Relaxed structures from a DFT study of RuCp2 adsorbed on Ru(0001), with a full layer of H in fcc hollows

They can include metastable forms and reference structures, such as a clean host or a free molecule. Learned potentials proposed many of the starting structures, and made any amorphous part.

A slab (C10H26Ru65), relaxed in r2SCAN+rVV10 with the first 32 atoms held:
101
Lattice="10.788 0 0 -5.394 9.3427 0 0 0 28" pbc="T T F"
Ru 0 1.557 5
Ru 2.697 1.557 5
Ru 5.394 1.557 5
Ru 8.091 1.557 5
Ru -1.349 3.893 5
Ru 1.349 3.893 5
Ru 4.045 3.893 5
Ru 6.743 3.893 5
Ru -2.697 6.229 5
Ru 0 6.229 5
Ru 2.697 6.229 5
Ru 5.394 6.229 5
Ru -4.045 8.564 5
Ru -1.349 8.564 5
Ru 1.349 8.564 5
Ru 4.045 8.564 5
Ru 1.349 0.779 7.126
Ru 4.045 0.779 7.126
Ru 6.743 0.779 7.126
Ru 9.44 0.779 7.126
Ru 0 3.114 7.126
Ru 2.697 3.114 7.126
Ru 5.394 3.114 7.126
Ru 8.091 3.114 7.126
Ru -1.349 5.45 7.126
Ru 1.349 5.45 7.126
Ru 4.045 5.45 7.126
Ru 6.743 5.45 7.126
Ru -2.697 7.786 7.126
Ru 0 7.786 7.126
Ru 2.697 7.786 7.126
Ru 5.394 7.786 7.126
Ru 0.005 1.555 9.231
Ru 2.702 1.555 9.233
Ru 5.399 1.555 9.231
Ru 8.096 1.555 9.233
Ru -1.344 3.89 9.232
Ru 1.354 3.89 9.232
Ru 4.05 3.891 9.233
Ru 6.748 3.89 9.231
Ru -2.692 6.226 9.231
Ru 0.005 6.226 9.233
Ru 2.702 6.226 9.232
Ru 5.399 6.226 9.232
Ru -4.041 8.562 9.232
Ru -1.343 8.561 9.232
Ru 1.353 8.562 9.233
Ru 4.051 8.561 9.232
Ru 1.354 0.776 11.337
Ru 4.055 0.775 11.335
Ru 6.748 0.775 11.338
Ru 9.448 0.773 11.335
Ru 0.009 3.11 11.335
Ru 2.703 3.111 11.338
Ru 5.403 3.11 11.337
Ru 8.097 3.111 11.337
Ru -1.342 5.447 11.338
Ru 1.357 5.445 11.338
Ru 4.053 5.446 11.338
Ru 6.751 5.444 11.337
Ru -2.688 7.78 11.335
Ru 0.007 7.782 11.338
Ru 2.705 7.781 11.338
Ru 5.4 7.782 11.338
H -1.342 2.332 12.363
H 1.364 2.327 12.373
H 4.056 2.335 12.368
H 6.754 2.33 12.376
H -2.686 4.665 12.376
H 0.009 4.669 12.371
H 2.706 4.664 12.376
H 5.405 4.665 12.374
H -4.039 6.998 12.368
H -1.338 7.002 12.376
H 1.359 7.001 12.374
H 4.056 7.003 12.376
H -5.379 9.334 12.373
H -2.687 9.337 12.354
H 0.01 9.337 12.376
H 2.704 9.336 12.37
H 9.577 0.674 14.385
H 3.348 1.189 14.4
H 0.127 3.021 14.386
H -3.384 8.186 14.393
C 3.012 0.646 15.271
C 9.908 1.218 15.258
C -0.172 2.459 15.258
C -3.09 8.747 15.267
Ru 1.062 0.932 16.218
C 9.709 0.823 16.615
C 3.201 1.042 16.63
C 0.067 2.831 16.615
C -3.338 8.376 16.623
H 0.578 3.721 16.947
H 3.809 9.272 16.947
H 3.705 1.935 16.964
H -3.852 7.486 16.951
C 2.61 0.045 17.466
C -0.493 1.82 17.455
H 2.587 0.055 18.544
H -0.477 1.81 18.534

A slab (C10H26Ru65), relaxed in r2SCAN+rVV10 with the first 32 atoms held:
101
Lattice="10.788 0 0 -5.394 9.3427 0 0 0 28" pbc="T T F"
Ru 0 1.557 5
Ru 2.697 1.557 5
Ru 5.394 1.557 5
Ru 8.091 1.557 5
Ru -1.349 3.893 5
Ru 1.349 3.893 5
Ru 4.045 3.893 5
Ru 6.743 3.893 5
Ru -2.697 6.229 5
Ru 0 6.229 5
Ru 2.697 6.229 5
Ru 5.394 6.229 5
Ru -4.045 8.564 5
Ru -1.349 8.564 5
Ru 1.349 8.564 5
Ru 4.045 8.564 5
Ru 1.349 0.779 7.126
Ru 4.045 0.779 7.126
Ru 6.743 0.779 7.126
Ru 9.44 0.779 7.126
Ru 0 3.114 7.126
Ru 2.697 3.114 7.126
Ru 5.394 3.114 7.126
Ru 8.091 3.114 7.126
Ru -1.349 5.45 7.126
Ru 1.349 5.45 7.126
Ru 4.045 5.45 7.126
Ru 6.743 5.45 7.126
Ru -2.697 7.786 7.126
Ru 0 7.786 7.126
Ru 2.697 7.786 7.126
Ru 5.394 7.786 7.126
Ru 0.005 1.554 9.232
Ru 2.702 1.554 9.233
Ru 5.399 1.554 9.233
Ru 8.096 1.554 9.231
Ru -1.344 3.89 9.232
Ru 1.354 3.89 9.232
Ru 4.05 3.89 9.233
Ru 6.747 3.89 9.232
Ru -2.692 6.226 9.232
Ru 0.005 6.226 9.231
Ru 2.702 6.226 9.232
Ru 5.399 6.226 9.232
Ru -4.041 8.561 9.233
Ru -1.344 8.562 9.232
Ru 1.353 8.561 9.232
Ru 4.051 8.562 9.232
Ru 1.356 0.774 11.338
Ru 4.053 0.774 11.338
Ru 6.75 0.774 11.337
Ru 9.447 0.774 11.338
Ru 0.007 3.109 11.336
Ru 2.705 3.111 11.338
Ru 5.4 3.111 11.337
Ru 8.099 3.109 11.334
Ru -1.341 5.446 11.336
Ru 1.357 5.445 11.335
Ru 4.053 5.445 11.339
Ru 6.749 5.445 11.336
Ru -2.689 7.781 11.338
Ru 0.007 7.782 11.337
Ru 2.706 7.782 11.337
Ru 5.401 7.781 11.338
H -1.335 2.33 12.374
H 1.36 2.328 12.371
H 4.055 2.331 12.375
H 6.747 2.326 12.366
H -2.683 4.662 12.36
H 0.005 4.666 12.362
H 2.707 4.666 12.376
H 5.405 4.665 12.376
H -4.036 7.005 12.37
H -1.34 7.003 12.375
H 1.361 7.006 12.367
H 4.055 7.001 12.376
H -5.385 9.337 12.374
H -2.688 9.336 12.375
H 0.012 9.335 12.375
H 2.708 9.338 12.375
H 7.896 3.02 14.39
H 7.366 5.669 14.411
H 0.215 6.322 14.389
H 0.736 3.673 14.455
C 7.782 3.639 15.267
C 0.586 4.313 15.311
C 7.502 5.04 15.278
C 0.312 5.716 15.276
Ru -1.357 4.686 16.242
C 7.885 3.198 16.622
C 7.433 5.465 16.639
C 0.19 6.175 16.623
C 0.632 3.907 16.679
H 8.088 2.189 16.945
H -0.014 7.19 16.929
H 0.822 2.907 17.036
H -3.555 6.47 16.979
C 7.669 4.328 17.47
C 0.388 5.057 17.49
H 7.681 4.322 18.549
H 0.359 5.079 18.569

A slab (C10H26Ru65), relaxed in rev-vdW-DF2 with the first 32 atoms held:
101
Lattice="10.8452 0 0 -5.4226 9.3922 0 0 0 28.1484" pbc="T T F"
Ru 0 1.565 5.027
Ru 2.711 1.565 5.027
Ru 5.423 1.565 5.027
Ru 8.134 1.565 5.027
Ru -1.356 3.914 5.027
Ru 1.356 3.914 5.027
Ru 4.066 3.914 5.027
Ru 6.779 3.914 5.027
Ru -2.711 6.262 5.027
Ru 0 6.262 5.027
Ru 2.711 6.262 5.027
Ru 5.423 6.262 5.027
Ru -4.066 8.609 5.027
Ru -1.356 8.609 5.027
Ru 1.356 8.609 5.027
Ru 4.066 8.609 5.027
Ru 1.356 0.783 7.164
Ru 4.066 0.783 7.164
Ru 6.779 0.783 7.164
Ru 9.49 0.783 7.164
Ru 0 3.131 7.164
Ru 2.711 3.131 7.164
Ru 5.423 3.131 7.164
Ru 8.134 3.131 7.164
Ru -1.356 5.479 7.164
Ru 1.356 5.479 7.164
Ru 4.066 5.479 7.164
Ru 6.779 5.479 7.164
Ru -2.711 7.827 7.164
Ru 0 7.827 7.164
Ru 2.711 7.827 7.164
Ru 5.423 7.827 7.164
Ru 0.005 1.563 9.279
Ru 2.716 1.563 9.281
Ru 5.428 1.563 9.28
Ru 8.138 1.563 9.281
Ru -1.351 3.911 9.28
Ru 1.361 3.911 9.28
Ru 4.072 3.911 9.281
Ru 6.783 3.911 9.28
Ru -2.707 6.259 9.28
Ru 0.005 6.259 9.281
Ru 2.716 6.259 9.281
Ru 5.427 6.259 9.281
Ru -4.062 8.607 9.28
Ru -1.35 8.607 9.281
Ru 1.36 8.607 9.281
Ru 4.072 8.607 9.28
Ru 1.361 0.78 11.395
Ru 4.075 0.779 11.393
Ru 6.784 0.78 11.397
Ru 9.497 0.778 11.394
Ru 0.008 3.127 11.393
Ru 2.717 3.128 11.396
Ru 5.431 3.127 11.396
Ru 8.139 3.128 11.395
Ru -1.35 5.476 11.396
Ru 1.363 5.475 11.396
Ru 4.073 5.475 11.397
Ru 6.786 5.474 11.396
Ru -2.704 7.822 11.395
Ru 0.006 7.824 11.397
Ru 2.718 7.823 11.397
Ru 5.429 7.824 11.397
H -1.349 2.344 12.431
H 1.368 2.34 12.441
H 4.076 2.346 12.437
H 6.789 2.343 12.444
H -2.701 4.69 12.444
H 0.008 4.694 12.438
H 2.719 4.689 12.444
H 5.433 4.691 12.442
H -4.059 7.04 12.44
H -1.347 7.04 12.444
H 1.365 7.039 12.442
H 4.077 7.041 12.444
H -5.411 9.387 12.443
H -2.703 9.386 12.427
H 0.009 9.387 12.444
H 2.72 9.388 12.44
H 3.316 1.298 14.498
H 0.11 3.144 14.453
H 9.613 0.788 14.554
H -3.451 8.336 14.622
C 2.992 0.794 15.405
C 9.949 1.37 15.409
C -0.187 2.615 15.356
C -3.141 8.942 15.471
Ru 1.055 1.126 16.376
C 3.207 1.254 16.745
C 0.057 3.045 16.701
C 9.754 1.031 16.788
C -3.366 8.634 16.852
H 3.724 2.166 17.03
H 0.569 3.958 16.994
H 9.243 0.147 17.161
H -3.875 7.752 17.234
C 2.629 0.294 17.641
C -0.502 2.066 17.587
H 2.628 0.352 18.726
H -0.486 2.104 18.673

A slab (C10H26Ru65), relaxed in vdW-DF2 with the first 32 atoms held:
101
Lattice="11.1785 0 0 -5.5893 9.6809 0 0 0 29.0136" pbc="T T F"
Ru 0 1.613 5.181
Ru 2.795 1.613 5.181
Ru 5.589 1.613 5.181
Ru 8.384 1.613 5.181
Ru -1.398 4.034 5.181
Ru 1.398 4.034 5.181
Ru 4.191 4.034 5.181
Ru 6.987 4.034 5.181
Ru -2.795 6.455 5.181
Ru 0 6.455 5.181
Ru 2.795 6.455 5.181
Ru 5.589 6.455 5.181
Ru -4.191 8.874 5.181
Ru -1.398 8.874 5.181
Ru 1.398 8.874 5.181
Ru 4.191 8.874 5.181
Ru 1.398 0.807 7.384
Ru 4.191 0.807 7.384
Ru 6.987 0.807 7.384
Ru 9.782 0.807 7.384
Ru 0 3.227 7.384
Ru 2.795 3.227 7.384
Ru 5.589 3.227 7.384
Ru 8.384 3.227 7.384
Ru -1.398 5.647 7.384
Ru 1.398 5.647 7.384
Ru 4.191 5.647 7.384
Ru 6.987 5.647 7.384
Ru -2.795 8.068 7.384
Ru 0 8.068 7.384
Ru 2.795 8.068 7.384
Ru 5.589 8.068 7.384
Ru 0.005 1.611 9.564
Ru 2.8 1.611 9.566
Ru 5.595 1.611 9.565
Ru 8.389 1.611 9.566
Ru -1.393 4.032 9.565
Ru 1.403 4.031 9.565
Ru 4.197 4.031 9.566
Ru 6.992 4.031 9.566
Ru -2.789 6.451 9.565
Ru 0.005 6.452 9.566
Ru 2.8 6.452 9.567
Ru 5.594 6.452 9.567
Ru -4.187 8.871 9.566
Ru -1.391 8.871 9.565
Ru 1.402 8.872 9.567
Ru 4.197 8.871 9.566
Ru 1.401 0.805 11.744
Ru 4.201 0.804 11.743
Ru 6.992 0.804 11.748
Ru 9.788 0.803 11.745
Ru 0.008 3.224 11.742
Ru 2.8 3.225 11.747
Ru 5.597 3.224 11.747
Ru 8.389 3.225 11.746
Ru -1.392 5.645 11.747
Ru 1.404 5.644 11.747
Ru 4.198 5.644 11.748
Ru 6.994 5.644 11.748
Ru -2.788 8.062 11.744
Ru 0.006 8.065 11.748
Ru 2.802 8.064 11.748
Ru 5.595 8.065 11.748
H 8.391 -0.001 12.77
H -1.392 2.418 12.76
H 1.404 2.416 12.768
H 4.196 2.419 12.768
H 6.994 2.417 12.773
H -2.788 4.837 12.772
H 0.006 4.838 12.767
H 2.799 4.836 12.772
H 5.597 4.838 12.77
H -4.186 7.261 12.772
H -1.392 7.259 12.773
H 1.404 7.257 12.771
H 4.2 7.259 12.773
H -5.583 9.679 12.771
H -2.788 9.677 12.753
H 0.005 9.678 12.772
H 0.176 3.262 14.932
H 10.013 0.916 15.026
H 3.54 1.354 14.959
H -3.397 8.692 15.028
C 3.214 0.836 15.847
C -0.11 2.731 15.825
C -0.822 1.485 15.875
C -3.091 9.273 15.882
Ru 1.207 1.189 16.829
C 3.433 1.261 17.199
C 0.145 3.152 17.173
C 10.171 1.136 17.255
C -3.315 8.929 17.258
H 3.953 2.154 17.504
H 0.652 4.056 17.467
H 9.659 0.262 17.623
H -3.816 8.045 17.615
C 2.852 0.28 18.073
C -0.41 2.166 18.058
H -0.393 2.2 19.135
H 2.859 0.306 19.15
